Relaxed structures: Pm-3n Nb3Pt(110) on I41/amd TiO2(101)

2 cells of Nb3Pt(110) on 4 of TiO2(101), with [1-10] along [010]; the film is strained by +3.8% and −0.7% in the plane and −2.1% along its normal. The learned potential PET-MAD placed the film on the substrate, for up to three pairs of terminations. DFT then relaxed up to 6 Å on each side of the interface, with the rest of the substrate held and the rest of the film rigid, and the same atoms of each slab alone.

The interface (48 Nb, 96 O, 16 Pt and 48 Ti atoms), relaxed in r2SCAN+rVV10:
208
Lattice="-7.5706 0 0 0 -10.2416 0 0 0 48" pbc="T T F"
O -3.79 -9.292 7.011
O -0.004 -9.292 7.011
O -5.682 -4.171 7.011
O -1.897 -4.171 7.011
O -5.68 -7.179 7.644
O -1.895 -7.179 7.644
O -3.788 -2.058 7.644
O -0.002 -2.058 7.644
Ti -3.789 -7.681 7.865
Ti -0.004 -7.681 7.865
Ti -5.682 -2.56 7.865
Ti -1.896 -2.56 7.865
O -3.788 -5.726 8.415
O -0.003 -5.726 8.415
Ti -5.687 -5.349 8.433
Ti -1.901 -5.349 8.433
O -5.681 -0.605 8.415
O -1.896 -0.605 8.415
Ti -3.794 -0.228 8.433
Ti -0.009 -0.228 8.433
O -3.787 -8.616 9.374
O -0.002 -8.616 9.374
O -5.68 -3.495 9.374
O -1.895 -3.495 9.374
O -5.679 -5.74 10.472
O -1.894 -5.74 10.472
O -3.787 -0.619 10.472
O -0.001 -0.619 10.472
Ti -7.567 -9.104 11.269
Ti -3.781 -9.104 11.269
Ti -5.674 -3.983 11.269
Ti -1.889 -3.983 11.269
O -5.678 -8.701 11.395
O -1.893 -8.701 11.395
O -3.785 -3.581 11.395
O 0 -3.581 11.395
O -3.785 -7.223 11.95
O 0 -7.223 11.95
O -5.678 -2.102 11.95
O -1.893 -2.102 11.95
Ti -5.678 -6.856 12.096
Ti -1.893 -6.856 12.096
Ti -3.785 -1.735 12.096
Ti 0 -1.735 12.096
O -3.785 -10.133 12.83
O 0 -10.133 12.83
O -5.678 -5.012 12.83
O -1.893 -5.012 12.83
O -5.678 -7.189 14.001
O -1.893 -7.189 14.001
O -3.785 -2.068 14.001
O 0 -2.068 14.001
Ti -5.678 -5.345 14.734
Ti -1.893 -5.345 14.734
Ti -3.785 -0.224 14.734
Ti 0 -0.224 14.734
O -5.678 -10.099 14.88
O -1.893 -10.099 14.88
O -3.785 -4.978 14.88
O 0 -4.978 14.88
O -3.785 -8.622 15.468
O 0 -8.622 15.468
O -5.678 -3.501 15.468
O -1.893 -3.501 15.468
Ti -5.678 -8.255 15.614
Ti -1.893 -8.255 15.614
Ti -3.785 -3.134 15.614
Ti 0 -3.134 15.614
O -5.678 -6.411 16.347
O -1.893 -6.411 16.347
O -3.785 -1.291 16.347
O 0 -1.291 16.347
O -5.678 -8.588 17.518
O -1.893 -8.588 17.518
O -3.785 -3.467 17.518
O 0 -3.467 17.518
Ti -5.678 -6.744 18.252
Ti -1.893 -6.744 18.252
Ti -3.785 -1.623 18.252
Ti 0 -1.623 18.252
O -3.785 -6.377 18.398
O 0 -6.377 18.398
O -5.678 -1.256 18.398
O -1.893 -1.256 18.398
O -3.785 -10.021 18.985
O 0 -10.021 18.985
O -5.678 -4.9 18.985
O -1.893 -4.9 18.985
Ti -5.678 -9.654 19.131
Ti -1.893 -9.654 19.131
Ti -3.785 -4.533 19.131
Ti 0 -4.533 19.131
O -5.678 -7.81 19.864
O -1.893 -7.81 19.864
O -3.785 -2.69 19.864
O 0 -2.69 19.864
O -5.678 -9.987 21.036
O -1.893 -9.987 21.036
O -3.785 -4.866 21.036
O 0 -4.866 21.036
Ti -5.678 -8.143 21.769
Ti -1.893 -8.143 21.769
Ti -3.785 -3.022 21.769
Ti 0 -3.022 21.769
O -3.772 -7.772 21.887
O -5.699 -2.625 21.902
O -7.562 -7.829 21.977
O -1.904 -2.654 21.951
O -5.682 -6.311 22.467
O -1.881 -6.305 22.5
Ti -3.776 -5.961 22.547
O -3.796 -1.19 22.546
O -0.014 -1.166 22.53
Ti -7.552 -5.934 22.618
Ti -5.708 -0.831 22.631
Ti -1.929 -0.788 22.645
O -3.936 -4.07 23.318
O -5.47 -9.215 23.411
O -0.008 -4.137 23.387
O -1.915 -9.2 23.487
O -3.83 -6.232 24.447
O -7.527 -6.356 24.596
O -5.766 -1.198 24.649
O -1.893 -1.177 24.578
Ti -3.943 -4.351 25.149
Ti -5.543 -9.709 25.201
O -1.97 -4.053 25.237
Ti -0.13 -4.618 25.266
Ti -1.659 -9.708 25.351
O -7.37 -9.183 25.393
O -5.876 -4.054 25.479
O -3.604 -9.406 25.907
Ti -3.475 -7.303 25.938
Ti -1.918 -2.332 26.112
O -3.929 -2.53 26.17
O -1.706 -7.838 26.346
O -5.393 -7.736 26.286
Ti -7.276 -7.425 26.254
Ti -6.022 -2.307 26.491
O -3.729 -5.386 26.735
O -0.23 -3.183 26.899
O -0.279 -5.75 27.002
O -1.048 -0.729 26.975
O -5.752 -0.25 27.069
Nb -4.486 -8.896 28.046
Nb -3.933 -1.174 27.969
Nb -3.944 -3.693 28.089
Nb -4.571 -6.335 28.325
Nb -7.279 -10.1 28.519
Nb -1.428 -7.435 28.488
Nb -7.273 -4.694 28.614
Nb -1.205 -2.233 28.664
Pt -5.991 -2.376 29.516
Pt -6.486 -7.591 29.601
Pt -2.432 -9.983 29.683
Pt -2.331 -4.97 29.743
Nb -5.324 -10.061 30.498
Nb -3.277 -7.479 30.456
Nb -5.301 -4.918 30.511
Nb -3.302 -2.333 30.58
Nb -0.45 -1.104 31.32
Nb -0.592 -8.8 31.432
Nb -0.493 -6.207 31.409
Nb -0.471 -3.633 31.402
Nb -3.409 -10.042 32.318
Nb -5.254 -7.499 32.285
Nb -3.4 -4.953 32.346
Nb -5.244 -2.382 32.3
Pt -6.208 -10.053 33.21
Pt -2.421 -7.489 33.212
Pt -6.208 -4.932 33.21
Pt -2.421 -2.369 33.212
Nb -1.463 -10.05 34.104
Nb -7.155 -7.493 34.096
Nb -1.463 -4.929 34.104
Nb -7.155 -2.373 34.096
Nb -4.32 -8.765 34.999
Nb -4.314 -6.204 34.999
Nb -4.32 -3.644 34.999
Nb -4.314 -1.083 34.999
Nb -7.162 -10.051 35.903
Nb -1.461 -7.49 35.89
Nb -7.162 -4.93 35.903
Nb -1.461 -2.37 35.89
Pt -2.441 -10.05 36.775
Pt -6.185 -7.489 36.78
Pt -2.441 -4.929 36.775
Pt -6.185 -2.368 36.78
Nb -5.184 -10.051 37.698
Nb -3.435 -7.492 37.696
Nb -5.184 -4.931 37.698
Nb -3.435 -2.371 37.696
Nb -0.53 -8.766 38.495
Nb -0.534 -6.206 38.493
Nb -0.53 -3.645 38.495
Nb -0.534 -1.086 38.493
Nb -3.318 -10.057 39.513
Nb -5.307 -7.493 39.504
Nb -3.318 -4.936 39.513
Nb -5.307 -2.372 39.504
Pt -6.214 -10.054 40.215
Pt -2.413 -7.499 40.218
Pt -6.214 -4.933 40.215
Pt -2.413 -2.378 40.218
Nb -1.311 -10.052 41.063
Nb -7.308 -7.491 41.061
Nb -1.311 -4.931 41.063
Nb -7.308 -2.37 41.061

The strained slab of Pm-3n Nb3Pt(110) alone (48 Nb and 16 Pt atoms), relaxed in r2SCAN+rVV10:
64
Lattice="-7.5706 0 0 0 -10.2416 0 0 0 26.88" pbc="T T F"
Nb -4.297 -8.751 7
Nb -4.298 -6.19 7
Nb -4.297 -3.63 7
Nb -4.298 -1.069 7
Nb -7.185 -10.03 7.661
Nb -1.409 -7.47 7.66
Nb -7.185 -4.91 7.661
Nb -1.409 -2.349 7.66
Pt -2.299 -10.031 8.336
Pt -6.296 -7.471 8.336
Pt -2.299 -4.91 8.336
Pt -6.296 -2.35 8.336
Nb -5.266 -10.032 9.338
Nb -3.327 -7.471 9.336
Nb -5.266 -4.911 9.338
Nb -3.327 -2.35 9.336
Nb -0.513 -8.752 10.274
Nb -0.513 -6.192 10.274
Nb -0.513 -3.631 10.274
Nb -0.513 -1.071 10.274
Nb -3.351 -10.031 11.12
Nb -5.242 -7.472 11.116
Nb -3.351 -4.91 11.12
Nb -5.242 -2.352 11.116
Pt -6.193 -10.034 12.053
Pt -2.406 -7.471 12.054
Pt -6.193 -4.914 12.053
Pt -2.406 -2.35 12.054
Nb -1.448 -10.031 12.947
Nb -7.14 -7.475 12.938
Nb -1.448 -4.91 12.947
Nb -7.14 -2.354 12.938
Nb -4.305 -8.747 13.842
Nb -4.299 -6.186 13.842
Nb -4.305 -3.626 13.842
Nb -4.299 -1.065 13.842
Nb -7.146 -10.033 14.745
Nb -1.446 -7.472 14.733
Nb -7.146 -4.912 14.745
Nb -1.446 -2.351 14.733
Pt -2.426 -10.032 15.618
Pt -6.17 -7.47 15.623
Pt -2.426 -4.911 15.618
Pt -6.17 -2.349 15.623
Nb -5.168 -10.033 16.541
Nb -3.42 -7.474 16.538
Nb -5.168 -4.912 16.541
Nb -3.42 -2.353 16.538
Nb -0.515 -8.748 17.337
Nb -0.519 -6.188 17.336
Nb -0.515 -3.627 17.337
Nb -0.519 -1.067 17.336
Nb -5.292 -7.474 18.347
Nb -5.292 -2.353 18.347
Nb -3.303 -10.039 18.355
Nb -3.303 -4.918 18.355
Pt -6.199 -10.035 19.058
Pt -2.397 -7.48 19.061
Pt -6.199 -4.915 19.058
Pt -2.397 -2.359 19.061
Nb -1.296 -10.034 19.906
Nb -7.293 -7.473 19.904
Nb -1.296 -4.913 19.906
Nb -7.293 -2.352 19.904

The interface (48 Nb, 96 O, 16 Pt and 48 Ti atoms), relaxed in r2SCAN+rVV10:
208
Lattice="-7.5706 0 0 0 -10.2416 0 0 0 48" pbc="T T F"
O -3.79 -9.292 6.885
O -0.004 -9.292 6.885
O -5.682 -4.171 6.885
O -1.897 -4.171 6.885
O -5.68 -7.179 7.518
O -1.895 -7.179 7.518
O -3.788 -2.058 7.518
O -0.002 -2.058 7.518
Ti -3.789 -7.681 7.739
Ti -0.004 -7.681 7.739
Ti -5.682 -2.56 7.739
Ti -1.896 -2.56 7.739
O -3.788 -5.726 8.289
O -0.003 -5.726 8.289
Ti -5.687 -5.349 8.307
Ti -1.901 -5.349 8.307
O -5.681 -0.605 8.289
O -1.896 -0.605 8.289
Ti -3.794 -0.228 8.307
Ti -0.009 -0.228 8.307
O -3.787 -8.616 9.248
O -0.002 -8.616 9.248
O -5.68 -3.495 9.248
O -1.895 -3.495 9.248
O -5.679 -5.74 10.346
O -1.894 -5.74 10.346
O -3.787 -0.619 10.346
O -0.001 -0.619 10.346
Ti -7.567 -9.104 11.143
Ti -3.781 -9.104 11.143
Ti -5.674 -3.983 11.143
Ti -1.889 -3.983 11.143
O -5.678 -8.701 11.269
O -1.893 -8.701 11.269
O -3.785 -3.581 11.269
O 0 -3.581 11.269
O -3.785 -7.223 11.825
O 0 -7.223 11.825
O -5.678 -2.102 11.825
O -1.893 -2.102 11.825
Ti -5.678 -6.856 11.97
Ti -1.893 -6.856 11.97
Ti -3.785 -1.735 11.97
Ti 0 -1.735 11.97
O -3.785 -10.133 12.704
O 0 -10.133 12.704
O -5.678 -5.012 12.704
O -1.893 -5.012 12.704
O -5.678 -7.189 13.875
O -1.893 -7.189 13.875
O -3.785 -2.068 13.875
O 0 -2.068 13.875
Ti -5.678 -5.345 14.608
Ti -1.893 -5.345 14.608
Ti -3.785 -0.224 14.608
Ti 0 -0.224 14.608
O -5.678 -10.099 14.754
O -1.893 -10.099 14.754
O -3.785 -4.978 14.754
O 0 -4.978 14.754
O -3.785 -8.622 15.342
O 0 -8.622 15.342
O -5.678 -3.501 15.342
O -1.893 -3.501 15.342
Ti -5.678 -8.255 15.488
Ti -1.893 -8.255 15.488
Ti -3.785 -3.134 15.488
Ti 0 -3.134 15.488
O -5.678 -6.411 16.221
O -1.893 -6.411 16.221
O -3.785 -1.291 16.221
O 0 -1.291 16.221
O -5.678 -8.588 17.392
O -1.893 -8.588 17.392
O -3.785 -3.467 17.392
O 0 -3.467 17.392
Ti -5.678 -6.744 18.126
Ti -1.893 -6.744 18.126
Ti -3.785 -1.623 18.126
Ti 0 -1.623 18.126
O -3.785 -6.377 18.272
O 0 -6.377 18.272
O -5.678 -1.256 18.272
O -1.893 -1.256 18.272
O -3.785 -10.021 18.859
O 0 -10.021 18.859
O -5.678 -4.9 18.859
O -1.893 -4.9 18.859
Ti -5.678 -9.654 19.005
Ti -1.893 -9.654 19.005
Ti -3.785 -4.533 19.005
Ti 0 -4.533 19.005
O -5.678 -7.81 19.738
O -1.893 -7.81 19.738
O -3.785 -2.69 19.738
O 0 -2.69 19.738
O -5.678 -9.987 20.91
O -1.893 -9.987 20.91
O -3.785 -4.866 20.91
O 0 -4.866 20.91
Ti -5.678 -8.143 21.643
Ti -1.893 -8.143 21.643
Ti -3.785 -3.022 21.643
Ti 0 -3.022 21.643
O -7.564 -7.784 21.815
O -3.785 -7.76 21.774
O -5.679 -2.686 21.81
O -1.899 -2.647 21.774
O -1.892 -6.298 22.335
O -5.678 -6.296 22.42
Ti -7.57 -5.933 22.429
O -3.79 -1.195 22.372
O -0.002 -1.18 22.386
Ti -3.77 -5.909 22.5
Ti -5.685 -0.8 22.467
Ti -1.91 -0.83 22.512
O -5.582 -9.24 23.244
O -1.951 -9.221 23.263
O -3.704 -4.145 23.32
O -0.084 -4.047 23.267
O -0.12 -6.213 24.338
O -5.671 -1.223 24.393
O -3.698 -6.397 24.471
O -1.928 -1.22 24.478
O -7.533 -9.138 25.018
Ti -1.937 -9.698 25.096
Ti -0.025 -4.456 25.11
Ti -5.65 -9.688 25.168
Ti -3.756 -4.513 25.275
O -5.71 -4.098 25.267
O -3.801 -9.288 25.457
Ti -0.062 -7.443 25.722
O -1.877 -4.084 25.692
Ti -5.618 -2.274 25.947
Ti -3.823 -7.289 26.074
O -3.824 -2.64 26.106
O -1.871 -7.898 26.25
O -5.742 -7.691 26.209
O -0.01 -2.693 26.389
Ti -1.992 -2.095 26.369
O -7.534 -5.589 26.725
O -5.905 -0.474 26.72
O -3.892 -5.625 26.796
O -1.242 -0.271 26.765
Nb -0.836 -4.13 27.985
Nb -1.124 -8.931 28.105
Nb -7.187 -1.343 28.073
Nb -6.69 -6.76 28.161
Pt -2.209 -1.603 29.102
Pt -1.964 -6.539 29.243
Pt -5.875 -3.967 29.195
Pt -5.946 -9.167 29.262
Nb -2.937 -4.02 29.787
Nb -4.96 -1.477 29.788
Nb -3.006 -9.171 29.866
Nb -4.845 -6.564 29.878
Nb -0.14 -5.29 30.831
Nb -0.21 -2.747 30.8
Nb -0.268 -0.218 30.772
Nb -0.182 -7.871 30.879
Nb -4.869 -9.175 31.682
Nb -3.068 -6.581 31.699
Nb -4.821 -3.996 31.692
Nb -3.12 -1.464 31.714
Pt -5.901 -1.459 32.549
Pt -2.106 -9.147 32.589
Pt -5.81 -6.586 32.57
Pt -2.069 -4.035 32.554
Nb -6.813 -9.146 33.468
Nb -1.121 -6.582 33.477
Nb -6.813 -4.026 33.468
Nb -1.121 -1.461 33.477
Nb -3.972 -7.857 34.372
Nb -3.979 -5.298 34.371
Nb -3.972 -2.737 34.372
Nb -3.979 -0.177 34.371
Nb -1.119 -9.144 35.262
Nb -6.82 -6.583 35.275
Nb -1.119 -4.023 35.262
Nb -6.82 -1.463 35.275
Pt -5.865 -9.143 36.157
Pt -2.081 -6.585 36.156
Pt -5.865 -4.022 36.157
Pt -2.081 -1.464 36.156
Nb -3.007 -9.147 37.066
Nb -4.928 -6.584 37.069
Nb -3.007 -4.026 37.066
Nb -4.928 -1.463 37.069
Nb -0.188 -7.862 37.912
Nb -0.19 -5.301 37.913
Nb -0.188 -2.741 37.912
Nb -0.19 -0.18 37.913
Nb -4.925 -9.146 38.812
Nb -3.014 -6.591 38.819
Nb -4.925 -4.025 38.812
Nb -3.014 -1.47 38.819
Pt -1.982 -9.15 39.802
Pt -5.957 -6.582 39.792
Pt -1.982 -4.03 39.802
Pt -5.957 -1.461 39.792
Nb -6.835 -9.14 40.505
Nb -1.104 -6.587 40.512
Nb -6.835 -4.02 40.505
Nb -1.104 -1.466 40.512
Nb -3.975 -7.852 41.235
Nb -3.973 -5.294 41.235
Nb -3.975 -2.731 41.235
Nb -3.973 -0.173 41.235

The strained slab of Pm-3n Nb3Pt(110) alone (48 Nb and 16 Pt atoms), relaxed in r2SCAN+rVV10:
64
Lattice="-7.5706 0 0 0 -10.2416 0 0 0 26.88" pbc="T T F"
Nb -1.039 -9.359 6.978
Nb -6.841 -1.071 6.979
Nb -6.916 -6.605 7.055
Nb -0.967 -3.822 7.053
Pt -5.828 -8.975 7.855
Pt -1.964 -6.483 7.866
Pt -5.918 -3.945 7.866
Pt -2.054 -1.453 7.855
Nb -4.869 -6.461 8.539
Nb -3.011 -3.968 8.536
Nb -2.997 -9.04 8.554
Nb -4.883 -1.387 8.557
Nb -0.155 -7.776 9.554
Nb -0.155 -5.214 9.57
Nb -0.156 -2.654 9.554
Nb -0.156 -0.094 9.552
Nb -4.825 -9.053 10.413
Nb -3.062 -6.496 10.42
Nb -4.816 -3.933 10.417
Nb -3.053 -1.376 10.417
Pt -2.05 -9.058 11.283
Pt -5.838 -6.497 11.283
Pt -2.043 -3.933 11.283
Pt -5.831 -1.372 11.283
Nb -6.784 -9.059 12.188
Nb -1.092 -6.494 12.196
Nb -6.784 -3.938 12.188
Nb -1.092 -1.373 12.196
Nb -3.943 -7.77 13.091
Nb -3.949 -5.21 13.091
Nb -3.943 -2.649 13.091
Nb -3.949 -0.089 13.091
Nb -1.09 -9.056 13.982
Nb -6.79 -6.496 13.994
Nb -1.09 -3.935 13.982
Nb -6.79 -1.375 13.994
Pt -5.835 -9.055 14.877
Pt -2.051 -6.497 14.875
Pt -5.835 -3.934 14.877
Pt -2.051 -1.377 14.875
Nb -2.977 -9.059 15.786
Nb -4.898 -6.496 15.788
Nb -2.977 -3.938 15.786
Nb -4.898 -1.375 15.788
Nb -0.158 -7.774 16.631
Nb -0.16 -5.213 16.632
Nb -0.158 -2.653 16.631
Nb -0.16 -0.092 16.632
Nb -4.895 -9.058 17.532
Nb -2.985 -6.503 17.539
Nb -4.895 -3.937 17.532
Nb -2.985 -1.382 17.539
Pt -1.952 -9.063 18.521
Pt -5.928 -6.494 18.511
Pt -1.952 -3.942 18.521
Pt -5.928 -1.373 18.511
Nb -6.806 -9.053 19.224
Nb -1.074 -6.499 19.232
Nb -6.806 -3.932 19.224
Nb -1.074 -1.378 19.232
Nb -3.945 -7.764 19.954
Nb -3.944 -5.206 19.955
Nb -3.945 -2.643 19.954
Nb -3.944 -0.085 19.955

The interface (48 Nb, 96 O, 16 Pt and 48 Ti atoms), relaxed in r2SCAN+rVV10:
208
Lattice="-7.5706 0 0 0 -10.2416 0 0 0 48" pbc="T T F"
O -3.79 -9.292 6.936
O -0.004 -9.292 6.936
O -5.682 -4.171 6.936
O -1.897 -4.171 6.936
O -5.68 -7.179 7.569
O -1.895 -7.179 7.569
O -3.788 -2.058 7.569
O -0.002 -2.058 7.569
Ti -3.789 -7.681 7.791
Ti -0.004 -7.681 7.791
Ti -5.682 -2.56 7.791
Ti -1.896 -2.56 7.791
O -3.788 -5.726 8.34
O -0.003 -5.726 8.34
O -5.681 -0.605 8.34
O -1.896 -0.605 8.34
Ti -5.687 -5.349 8.358
Ti -1.901 -5.349 8.358
Ti -3.794 -0.228 8.358
Ti -0.009 -0.228 8.358
O -3.787 -8.616 9.3
O -0.002 -8.616 9.3
O -5.68 -3.495 9.3
O -1.895 -3.495 9.3
O -5.679 -5.74 10.397
O -1.894 -5.74 10.397
O -3.787 -0.619 10.397
O -0.001 -0.619 10.397
Ti -7.567 -9.104 11.194
Ti -3.781 -9.104 11.194
Ti -5.674 -3.983 11.194
Ti -1.889 -3.983 11.194
O -5.678 -8.701 11.321
O -1.893 -8.701 11.321
O -3.785 -3.581 11.321
O 0 -3.581 11.321
O -3.785 -7.223 11.876
O 0 -7.223 11.876
O -5.678 -2.102 11.876
O -1.893 -2.102 11.876
Ti -5.678 -6.856 12.022
Ti -1.893 -6.856 12.022
Ti -3.785 -1.735 12.022
Ti 0 -1.735 12.022
O -3.785 -10.133 12.755
O 0 -10.133 12.755
O -5.678 -5.012 12.755
O -1.893 -5.012 12.755
O -5.678 -7.189 13.926
O -1.893 -7.189 13.926
O -3.785 -2.068 13.926
O 0 -2.068 13.926
Ti -5.678 -5.345 14.66
Ti -1.893 -5.345 14.66
Ti -3.785 -0.224 14.66
Ti 0 -0.224 14.66
O -5.678 -10.099 14.806
O -1.893 -10.099 14.806
O -3.785 -4.978 14.806
O 0 -4.978 14.806
O -3.785 -8.622 15.393
O 0 -8.622 15.393
O -5.678 -3.501 15.393
O -1.893 -3.501 15.393
Ti -5.678 -8.255 15.539
Ti -1.893 -8.255 15.539
Ti -3.785 -3.134 15.539
Ti 0 -3.134 15.539
O -5.678 -6.411 16.273
O -1.893 -6.411 16.273
O -3.785 -1.291 16.273
O 0 -1.291 16.273
O -5.678 -8.588 17.444
O -1.893 -8.588 17.444
O -3.785 -3.467 17.444
O 0 -3.467 17.444
Ti -5.678 -6.744 18.177
Ti -1.893 -6.744 18.177
Ti -3.785 -1.623 18.177
Ti 0 -1.623 18.177
O -3.785 -6.377 18.323
O 0 -6.377 18.323
O -5.678 -1.256 18.323
O -1.893 -1.256 18.323
O -3.785 -10.021 18.91
O 0 -10.021 18.91
O -5.678 -4.9 18.91
O -1.893 -4.9 18.91
Ti -5.678 -9.654 19.056
Ti -1.893 -9.654 19.056
Ti -3.785 -4.533 19.056
Ti 0 -4.533 19.056
O -5.678 -7.81 19.79
O -1.893 -7.81 19.79
O -3.785 -2.69 19.79
O 0 -2.69 19.79
O -5.678 -9.987 20.961
O -1.893 -9.987 20.961
O -3.785 -4.866 20.961
O 0 -4.866 20.961
Ti -5.678 -8.143 21.694
Ti -1.893 -8.143 21.694
Ti -3.785 -3.022 21.694
Ti 0 -3.022 21.694
O -7.565 -7.783 21.838
O -3.784 -7.784 21.829
O -5.676 -2.661 21.844
O -1.896 -2.657 21.869
O -5.674 -6.307 22.409
O -0.001 -1.171 22.37
O -1.887 -6.313 22.476
Ti -3.783 -5.937 22.523
O -3.784 -1.183 22.453
Ti -5.683 -0.813 22.489
Ti -1.887 -0.785 22.536
Ti -7.559 -5.926 22.591
O -5.684 -9.223 23.327
O -1.877 -9.194 23.314
O -3.801 -4.12 23.294
O -0.008 -4.137 23.327
O -5.774 -1.188 24.406
O -3.853 -6.316 24.462
O -1.775 -1.08 24.46
O -7.445 -6.368 24.57
Ti -5.666 -9.757 25.158
Ti -1.814 -9.556 25.245
Ti -3.795 -4.532 25.171
O -3.849 -9.145 25.348
Ti -0.005 -4.637 25.256
O -5.686 -4.275 25.413
O -1.909 -4.231 25.383
O -7.439 -9.196 25.544
O -3.797 -2.636 25.65
O -0.007 -2.686 25.84
Ti -1.899 -2.367 25.821
O -1.824 -7.66 25.885
Ti -5.711 -2.399 25.907
Ti -3.743 -7.37 26
Ti -7.534 -7.318 26.375
O -5.581 -7.497 26.535
O -5.459 -0.726 26.854
O -2.093 -0.235 26.873
O -0.077 -5.49 27.008
O -3.803 -5.423 27.028
Pt -5.912 -9.242 28.21
Pt -2.167 -7.291 28.174
Pt -5.669 -3.989 28.183
Pt -1.94 -1.991 28.29
Nb -4.963 -6.77 28.56
Nb -2.865 -4.404 28.628
Nb -2.592 -9.701 28.77
Nb -5.078 -1.488 28.764
Nb -0.158 -5.594 29.188
Nb -0.061 -3.035 29.72
Nb -0.091 -8.101 29.768
Nb -0.057 -0.449 29.855
Nb -4.694 -9.393 30.59
Nb -3.027 -6.845 30.559
Nb -4.696 -4.286 30.568
Nb -3.018 -1.734 30.687
Pt -5.784 -6.789 31.401
Pt -1.921 -4.357 31.421
Pt -1.972 -9.409 31.519
Pt -5.743 -1.748 31.522
Nb -6.68 -9.384 32.349
Nb -1.025 -6.826 32.33
Nb -6.709 -4.314 32.285
Nb -0.999 -1.761 32.356
Nb -3.859 -8.135 33.265
Nb -3.865 -5.575 33.264
Nb -3.859 -3.014 33.265
Nb -3.865 -0.454 33.264
Nb -1.006 -9.421 34.156
Nb -6.707 -6.861 34.168
Nb -1.006 -4.3 34.156
Nb -6.707 -1.74 34.168
Pt -1.968 -6.863 35.049
Pt -1.968 -1.742 35.049
Pt -5.751 -9.42 35.05
Pt -5.751 -4.299 35.05
Nb -2.914 -9.424 35.935
Nb -4.793 -6.86 35.943
Nb -2.914 -4.303 35.935
Nb -4.793 -1.739 35.943
Nb -0.073 -8.139 36.856
Nb -0.076 -5.579 36.855
Nb -0.073 -3.018 36.856
Nb -0.076 -0.458 36.855
Nb -4.794 -9.421 37.769
Nb -2.922 -6.858 37.779
Nb -4.794 -4.3 37.769
Nb -2.922 -1.737 37.779
Pt -1.931 -9.416 38.514
Pt -5.786 -6.861 38.513
Pt -1.931 -4.295 38.514
Pt -5.786 -1.74 38.513
Nb -6.713 -9.421 39.667
Nb -0.988 -6.852 39.666
Nb -6.713 -4.3 39.667
Nb -0.988 -1.731 39.666
Nb -3.862 -8.138 40.304
Nb -3.863 -5.578 40.307
Nb -3.862 -3.017 40.304
Nb -3.863 -0.457 40.307
Nb -1.207 -9.405 41.105
Nb -6.506 -6.857 41.118
Nb -1.207 -4.284 41.105
Nb -6.506 -1.736 41.118

The strained slab of Pm-3n Nb3Pt(110) alone (48 Nb and 16 Pt atoms), relaxed in r2SCAN+rVV10:
64
Lattice="-7.5706 0 0 0 -10.2416 0 0 0 25.92" pbc="T T F"
Pt -5.526 -9.453 6.492
Pt -2.08 -6.893 6.492
Pt -5.525 -4.331 6.493
Pt -2.08 -1.773 6.491
Nb -2.728 -9.453 7.006
Nb -4.877 -6.892 7.008
Nb -2.728 -4.332 7.006
Nb -4.877 -1.771 7.008
Nb -0.018 -8.169 7.964
Nb -0.017 -5.608 7.967
Nb -0.018 -3.048 7.964
Nb -0.018 -0.487 7.967
Nb -4.612 -9.447 8.886
Nb -2.991 -6.887 8.887
Nb -4.612 -4.326 8.886
Nb -2.991 -1.766 8.887
Pt -1.875 -9.446 9.741
Pt -5.731 -6.886 9.742
Pt -1.875 -4.326 9.741
Pt -5.731 -1.765 9.742
Nb -6.638 -9.445 10.619
Nb -0.965 -6.885 10.622
Nb -6.638 -4.324 10.619
Nb -0.965 -1.764 10.622
Nb -3.803 -8.164 11.551
Nb -3.809 -5.604 11.551
Nb -3.803 -3.043 11.551
Nb -3.809 -0.483 11.551
Nb -0.95 -9.45 12.442
Nb -0.95 -4.329 12.442
Nb -6.65 -6.89 12.455
Nb -6.65 -1.769 12.455
Pt -5.695 -9.449 13.337
Pt -1.911 -6.892 13.335
Pt -5.695 -4.328 13.337
Pt -1.911 -1.771 13.335
Nb -2.858 -9.453 14.221
Nb -4.737 -6.888 14.23
Nb -2.858 -4.332 14.221
Nb -4.737 -1.768 14.23
Nb -0.016 -8.168 15.143
Nb -0.019 -5.608 15.142
Nb -0.016 -3.047 15.143
Nb -0.019 -0.487 15.142
Nb -4.738 -9.45 16.055
Nb -2.865 -6.887 16.065
Nb -4.738 -4.329 16.055
Nb -2.865 -1.766 16.065
Pt -1.875 -9.445 16.801
Pt -5.729 -6.89 16.799
Pt -1.875 -4.324 16.801
Pt -5.729 -1.769 16.799
Nb -6.657 -9.45 17.953
Nb -0.932 -6.881 17.953
Nb -6.657 -4.329 17.953
Nb -0.932 -1.76 17.953
Nb -3.806 -8.167 18.59
Nb -3.806 -5.607 18.593
Nb -3.806 -3.046 18.59
Nb -3.806 -0.486 18.593
Nb -1.151 -9.434 19.392
Nb -6.45 -6.886 19.404
Nb -1.151 -4.313 19.392
Nb -6.45 -1.765 19.404
